Relaxed surfaces of IrNb2S7 (C2/m)

Miller indices refer to the conventional cell with roughly a = 13.7 Å, b = 3.4 Å, c = 18.1 Å, beta = 109.0°. A slab's termination, or an adsorbate's site, needn't be the most stable one. Unless it was free, the lattice is the bulk crystal's, which may come from another functional.

A (40-1) slab (8 Ir, 16 Nb and 56 S atoms), relaxed in r2SCAN+D4:
80
Lattice="3.4551 0 0 1.7276 33.9134 0 0 0 30.182" pbc="T T F"
S 3.455 7.623 7.703
S 1.727 14.21 8.156
S 3.455 5.167 8.45
S 1.727 2.356 8.967
Nb 1.727 6.803 9.278
Nb 3.455 15.438 9.435
S 3.455 11.765 9.535
S 1.727 9.405 9.598
S 1.727 17.089 9.702
Ir 3.455 3.441 10.213
Ir 1.727 13.172 10.306
S 1.728 33.608 10.352
S 1.728 24.383 10.872
S 1.727 4.842 11.032
Nb 1.727 1.33 11.099
S 3.455 7.322 11.069
S 3.455 30.827 11.276
Nb 3.455 9.869 11.363
S 3.455 14.399 11.466
S 1.728 21.881 11.636
S 1.727 11.595 12.097
S 3.455 19.09 12.207
S 3.455 2.508 12.37
Nb 3.455 23.545 12.428
Nb 1.728 32.059 12.488
S 1.728 28.488 12.721
S 3.455 26.156 12.791
S 1.727 9.175 13.203
S 3.455 33.697 13.23
Ir 1.728 20.211 13.425
Ir 3.455 29.923 13.469
S 1.727 16.474 13.646
S 1.727 7.159 13.797
S 3.455 21.627 14.216
S 1.728 24.075 14.226
Nb 3.455 18.118 14.36
S 3.455 13.76 14.579
Nb 1.728 26.619 14.554
S 1.728 31.139 14.632
S 1.727 4.726 14.894
S 3.455 28.355 15.288
S 3.455 1.943 15.55
Nb 3.455 6.463 15.628
S 1.728 19.321 15.603
Nb 1.727 14.963 15.822
S 3.455 9.006 15.956
S 1.727 11.454 15.966
S 3.455 25.922 16.385
S 3.455 16.607 16.536
Ir 1.727 3.158 16.713
Ir 3.455 12.87 16.757
S 3.455 23.906 16.979
S 3.456 33.297 16.952
S 1.727 6.925 17.391
S 3.455 4.593 17.46
Nb 3.454 1.022 17.694
Nb 1.727 9.536 17.754
S 1.728 30.573 17.812
S 1.727 13.991 17.975
S 3.455 21.486 18.085
S 3.455 11.2 18.546
S 1.728 18.682 18.716
Nb 1.728 23.212 18.819
S 1.728 2.254 18.906
S 1.728 25.759 19.113
Nb 3.456 31.752 19.083
S 3.455 28.239 19.15
S 3.455 8.698 19.31
S 1.728 33.387 19.83
Ir 3.455 19.909 19.876
Ir 1.728 29.64 19.969
S 3.455 15.992 20.48
S 1.728 21.316 20.647
S 3.455 23.676 20.584
Nb 1.728 17.643 20.747
Nb 3.455 26.278 20.904
S 3.455 30.725 21.215
S 1.728 27.914 21.732
S 3.455 18.871 22.026
S 1.728 25.458 22.479

A (10-1) slab (4 Ir, 8 Nb and 28 S atoms), relaxed in r2SCAN+D4:
40
Lattice="3.4551 0 0 0 18.951 0 0 0 29.9943" pbc="T T F"
S 0 17.617 6.845
S 0 14.385 7.228
Nb 1.728 16.123 7.585
Ir 0 14.751 9.587
S 1.728 13.156 9.731
S 1.728 16.424 9.854
S 1.728 8.747 10.478
S 0 11.251 11.085
S 0 14.459 11.951
Nb 0 8.871 12.242
Nb 1.728 12.605 12.299
S 1.728 7.036 12.453
S 1.728 2.337 12.81
S 1.728 18.027 12.788
Nb 0 0.751 13.36
S 1.728 10.294 13.45
S 0 13.045 14.201
S 0 4.982 14.34
Ir 1.728 6.585 14.822
S 0 8.19 14.813
S 0 16.544 15.181
Ir 1.728 18.149 15.172
S 0 0.801 15.655
S 0 11.689 15.794
S 1.728 14.44 16.544
Nb 0 5.032 16.634
S 1.728 3.446 17.184
S 1.728 6.707 17.207
S 1.728 17.698 17.541
Nb 1.728 12.129 17.695
Nb 0 15.863 17.752
S 0 10.275 18.044
S 0 13.483 18.909
S 1.728 15.987 19.516
S 1.728 8.31 20.14
S 1.728 11.578 20.263
Ir 0 9.983 20.407
Nb 1.728 8.611 22.41
S 0 10.349 22.766
S 0 7.117 23.15

A (20-1) slab (4 Ir, 8 Nb and 28 S atoms), relaxed in r2SCAN+D4:
40
Lattice="3.4551 0 0 1.7276 17.0523 0 0 0 27.4832" pbc="T T F"
S 3.455 14.662 7.364
S 1.728 8.108 8.133
S 1.727 0.726 8.347
Nb 1.727 16.107 8.391
S 1.727 12.517 9.176
S 1.727 5.803 9.349
S 3.455 10.219 9.678
Ir 3.455 14.044 9.672
Nb 3.455 7.584 9.821
S 3.455 3.164 10.43
S 1.727 15.465 10.581
Nb 1.727 10.998 11.326
Ir 1.727 4.491 11.42
S 1.728 8.439 11.485
S 3.455 12.833 11.726
S 3.455 6.028 11.935
S 1.728 0.857 12.335
Nb 3.455 2.606 12.727
S 3.455 10.653 13.262
S 1.728 4.019 13.724
S 1.728 15.419 13.759
S 3.455 8.785 14.221
Nb 3.456 16.832 14.757
S 3.455 1.528 15.148
S 3.456 13.41 15.549
S 3.455 6.605 15.757
S 1.728 10.999 15.998
Ir 1.728 14.947 16.063
Nb 1.728 8.44 16.158
S 1.728 3.973 16.902
S 3.456 16.274 17.053
Nb 3.455 11.854 17.662
Ir 3.455 5.394 17.812
S 3.455 9.219 17.805
S 1.728 13.635 18.134
S 1.728 6.921 18.308
S 3.455 1.66 19.136
Nb 1.728 3.331 19.092
S 1.728 11.331 19.35
S 3.456 4.776 20.119
